Relaxed crystal structures

NbPSe (Immm), relaxed in PBEsol:
{"group": "Immm", "cell": {"a": 3.429, "b": 4.805, "c": 12.4}, "sites": [["Nb", "4i", 0, 0, 0.3839], ["P", "4g", 0, 0.2359, 0], ["Se", "4j", 0.5, 0, 0.212]]}

NbNiP2 (Pnma), relaxed in r2SCAN:
{"group": "Pnma", "cell": {"a": 5.391, "b": 3.34, "c": 12.186}, "sites": [["Nb", "4c", 0.0145, 0.25, 0.1701], ["Ni", "4c", 0.0174, 0.25, 0.4144], ["P", "4c", 0.1374, 0.25, 0.6902], ["P", "4c", 0.1951, 0.25, 0.9632]]}
